Relaxed structures: R-3m NaInS2(10-14) on P42/mnm SnO2(100)

3 cells of NaInS2(10-14) on 6 of SnO2(100), with [20-2-1] along [01-2]; the film is strained by +2.9% and −1.6% in the plane and −0.1% along its normal. The learned potential PET-MAD placed the film on the substrate, for up to three pairs of terminations. DFT then relaxed up to 6 Å on each side of the interface, with the rest of the substrate held and the rest of the film rigid, and the same atoms of each slab alone.

The interface (21 In, 21 Na, 96 O, 42 S and 48 Sn atoms), relaxed in r2SCAN+rVV10:
228
Lattice="6.4097 4.7519 0 -6.4097 9.5039 0 0 0 51.2" pbc="T T F"
O -0.001 1.725 6.651
O -3.206 6.477 6.651
O -0.001 6.477 6.651
O 3.204 6.477 6.651
O -3.206 11.229 6.651
O -0.001 11.229 6.651
Sn 1.601 2.321 7.685
Sn -1.603 7.073 7.685
Sn 1.601 7.073 7.685
Sn 4.806 7.073 7.685
Sn -1.603 11.825 7.685
Sn 1.601 11.825 7.685
O 0 3.425 8.544
O 3.205 3.425 8.544
O -3.205 8.177 8.544
O 0 8.177 8.544
O 3.205 8.177 8.544
O 0 12.929 8.544
O -1.604 5.725 9.202
O 1.601 5.725 9.202
O 4.806 5.725 9.202
O -4.809 10.477 9.202
O -1.604 10.477 9.202
O 1.601 10.477 9.202
Sn -0.001 0.005 10.087
Sn -3.206 4.757 10.087
Sn -0.001 4.757 10.087
Sn 3.203 4.757 10.087
Sn -3.206 9.509 10.087
Sn -0.001 9.509 10.087
O -1.604 3.822 10.995
O 1.601 3.822 10.995
O 4.806 3.822 10.995
O -4.809 8.574 10.995
O -1.604 8.574 10.995
O 1.601 8.574 10.995
O 0 1.451 11.546
O -3.205 6.203 11.546
O 0 6.203 11.546
O 3.205 6.203 11.546
O -3.205 10.955 11.546
O 0 10.955 11.546
Sn -1.602 2.376 12.459
Sn 1.602 2.376 12.459
Sn -4.807 7.128 12.459
Sn -1.602 7.128 12.459
Sn 1.602 7.128 12.459
Sn -1.602 11.88 12.459
O 0 3.3 13.383
O 3.205 3.3 13.383
O -3.205 8.052 13.383
O 0 8.052 13.383
O 3.205 8.052 13.383
O 0 12.803 13.383
O -1.602 5.676 13.911
O 1.602 5.676 13.911
O 4.807 5.676 13.911
O -4.807 10.427 13.911
O -1.602 10.427 13.911
O 1.602 10.427 13.911
Sn 0 0 14.835
Sn -3.205 4.752 14.835
Sn 0 4.752 14.835
Sn 3.205 4.752 14.835
Sn -3.205 9.504 14.835
Sn 0 9.504 14.835
O -1.602 3.828 15.759
O 1.602 3.828 15.759
O 4.807 3.828 15.759
O -4.807 8.58 15.759
O -1.602 8.58 15.759
O 1.602 8.58 15.759
O 0 1.452 16.287
O -3.205 6.204 16.287
O 0 6.204 16.287
O 3.205 6.204 16.287
O -3.205 10.956 16.287
O 0 10.956 16.287
Sn -1.602 2.376 17.211
Sn 1.602 2.376 17.211
Sn -4.807 7.128 17.211
Sn -1.602 7.128 17.211
Sn 1.602 7.128 17.211
Sn -1.602 11.88 17.211
O 0 3.3 18.134
O 3.205 3.3 18.134
O -3.205 8.052 18.134
O 0 8.052 18.134
O 3.205 8.052 18.134
O 0 12.803 18.134
O -1.602 5.676 18.663
O 1.602 5.676 18.663
O 4.807 5.676 18.663
O -4.807 10.427 18.663
O -1.602 10.427 18.663
O 1.602 10.427 18.663
Sn 0 0 19.587
Sn -3.205 4.752 19.587
Sn 0 4.752 19.587
Sn 3.205 4.752 19.587
Sn -3.205 9.504 19.587
Sn 0 9.504 19.587
O -1.606 3.824 20.524
O 1.591 3.811 20.481
O 4.815 3.835 20.488
O -4.803 8.594 20.512
O -1.6 8.569 20.506
O 1.603 8.574 20.504
O -3.199 10.954 21.02
O 0.028 10.971 21.044
O -0.03 1.424 21.065
O -3.207 6.202 21.062
O -0.012 6.187 21.057
O 3.22 6.187 21.063
Sn 1.589 2.331 21.927
Sn 1.6 7.123 21.943
Sn -1.581 11.933 21.941
Sn -1.608 7.118 21.973
Sn 4.809 7.118 22.002
Sn -4.799 7.161 21.979
O 3.156 3.354 22.733
O 0.016 3.325 22.867
O -3.186 8.092 22.895
O -0.005 8.075 22.857
O 3.201 8.077 22.866
O 0.043 12.88 22.894
O -1.601 10.474 23.299
O 1.611 5.747 23.43
O -4.826 10.544 23.533
O 1.665 10.56 23.522
O -1.623 5.801 23.572
O 4.788 5.765 23.588
Sn 0.021 9.549 24.247
Sn 3.217 4.608 24.283
Sn 0.029 4.733 24.334
Sn -3.188 9.534 24.3
Sn 3.211 9.346 24.43
Sn -0.064 14.167 24.56
O -1.704 12.984 25.018
O -1.516 3.941 25.338
O 1.516 8.719 25.306
O 1.645 4.258 25.473
O -4.697 8.911 25.491
O -1.55 9.214 25.456
S 5.524 5.449 26.908
Na -1.752 11.527 26.988
Na 0.392 8.444 27.46
Na 2.406 5.17 27.644
S 0.984 11.354 27.556
In -0.681 3.068 27.802
S -0.365 5.593 27.84
S 3.182 8.178 27.818
In -4.894 9.171 27.791
S 1.97 2.294 27.908
In -3.009 5.955 28.125
S -2.434 8.521 28.063
S -0.666 2.857 30.406
S -5.072 9.183 30.427
In 1.874 2.313 30.514
Na 0.724 11.039 30.453
Na 5.029 4.694 30.582
S 2.274 4.985 30.604
In -0.264 5.54 30.556
S -2.863 5.985 30.624
Na 2.913 7.853 30.568
In -2.444 8.69 30.6
S 0.124 8.14 30.656
S -2.01 11.313 30.672
S 1.853 2.323 33.195
S -0.284 5.491 33.195
S -2.42 8.659 33.195
Na -0.944 2.618 33.291
In 2.26 4.998 33.291
Na -3.081 5.786 33.291
In 0.123 8.166 33.291
Na -5.217 8.954 33.291
In -2.014 11.334 33.291
S 4.804 4.501 33.387
S 2.668 7.669 33.387
S 0.531 10.837 33.387
S 2.273 5.01 35.933
S 0.136 8.178 35.933
S -2 11.346 35.933
Na 1.612 2.138 36.028
In 4.816 4.517 36.028
Na -0.524 5.306 36.028
In 2.68 7.685 36.028
Na -2.661 8.473 36.028
In 0.543 10.853 36.028
S -1.185 2.436 36.124
S -3.322 5.604 36.124
S -5.458 8.772 36.124
S 4.829 4.529 38.671
S 2.693 7.697 38.671
S 0.556 10.865 38.671
In -1.173 2.453 38.766
Na 2.032 4.825 38.766
In -3.31 5.62 38.766
Na -0.104 7.993 38.766
In -5.447 8.788 38.766
Na -2.241 11.161 38.766
S 1.371 1.956 38.862
S -0.765 5.124 38.862
S -2.902 8.291 38.862
S -1.154 2.483 41.43
S -3.291 5.651 41.43
S -5.427 8.819 41.43
In 1.382 1.954 41.518
S 1.815 4.627 41.489
In -0.755 5.122 41.518
S -0.322 7.795 41.489
In -2.892 8.29 41.518
S -2.458 10.963 41.489
Na 4.613 4.354 41.553
Na 2.476 7.522 41.553
Na 0.34 10.69 41.553
In 1.923 4.748 44.02
In -0.214 7.916 44.02
In -2.35 11.084 44.02
S 1.493 2.036 44.162
S -0.643 5.204 44.162
S -2.78 8.372 44.162
Na -1.371 2.284 44.295
Na -3.507 5.452 44.295
Na -5.644 8.62 44.295
S 4.337 4.125 44.451
S 2.201 7.293 44.451
S 0.064 10.461 44.451

The strained slab of R-3m NaInS2(10-14) alone (21 In, 21 Na and 42 S atoms), relaxed in r2SCAN+rVV10:
84
Lattice="6.4097 4.7519 0 -6.4097 9.5039 0 0 0 30.24" pbc="T T F"
S 5.287 4.886 6.697
S 3.151 8.054 6.697
S 1.014 11.222 6.697
Na 2.449 5.142 6.853
Na 0.312 8.31 6.853
Na -1.825 11.478 6.853
S 1.722 2.225 6.988
S -0.415 5.393 6.988
S -2.551 8.561 6.988
In -0.845 2.679 7.128
In -2.981 5.847 7.128
In -5.118 9.015 7.128
In 1.833 2.305 9.631
Na 5.012 4.657 9.596
In -0.304 5.473 9.631
Na 2.875 7.826 9.596
In -2.44 8.641 9.631
Na 0.739 10.993 9.596
S -0.737 2.8 9.66
S 2.233 4.945 9.72
S -2.873 5.968 9.66
S 0.096 8.113 9.72
S -5.01 9.136 9.66
S -2.04 11.281 9.72
S 1.843 2.304 12.287
S -0.293 5.472 12.287
S -2.43 8.64 12.287
Na -0.953 2.599 12.382
In 2.25 4.979 12.382
Na -3.09 5.767 12.382
In 0.114 8.147 12.382
Na -5.226 8.935 12.382
In -2.023 11.315 12.382
S 4.795 4.482 12.478
S 2.659 7.65 12.478
S 0.522 10.818 12.478
S 2.264 4.991 15.025
S 0.127 8.159 15.025
S -2.01 11.327 15.025
Na 1.603 2.119 15.12
In 4.807 4.498 15.12
Na -0.533 5.287 15.12
In 2.67 7.666 15.12
Na -2.67 8.455 15.12
In 0.534 10.834 15.12
S -1.194 2.417 15.216
S -3.331 5.585 15.216
S -5.468 8.753 15.216
S 4.82 4.511 17.762
S 2.683 7.679 17.762
S 0.547 10.847 17.762
In -1.183 2.434 17.858
Na 2.023 4.806 17.858
In -3.319 5.602 17.858
Na -0.113 7.974 17.858
In -5.456 8.77 17.858
Na -2.25 11.142 17.858
S 1.362 1.937 17.954
S -0.774 5.105 17.954
S -2.911 8.273 17.954
S -1.164 2.464 20.521
S -3.3 5.632 20.521
S -5.437 8.8 20.521
In 1.372 1.935 20.61
Na 4.603 4.335 20.644
S 1.806 4.609 20.581
In -0.764 5.103 20.61
Na 2.467 7.503 20.644
S -0.331 7.777 20.581
In -2.901 8.271 20.61
Na 0.33 10.671 20.644
S -2.467 10.945 20.581
In 1.914 4.729 23.112
In -0.223 7.897 23.112
In -2.36 11.065 23.112
S 1.484 2.017 23.254
S -0.653 5.185 23.254
S -2.789 8.353 23.254
Na -1.38 2.266 23.387
Na -3.517 5.434 23.387
Na -5.653 8.602 23.387
S 4.328 4.106 23.543
S 2.191 7.274 23.543
S 0.055 10.442 23.543
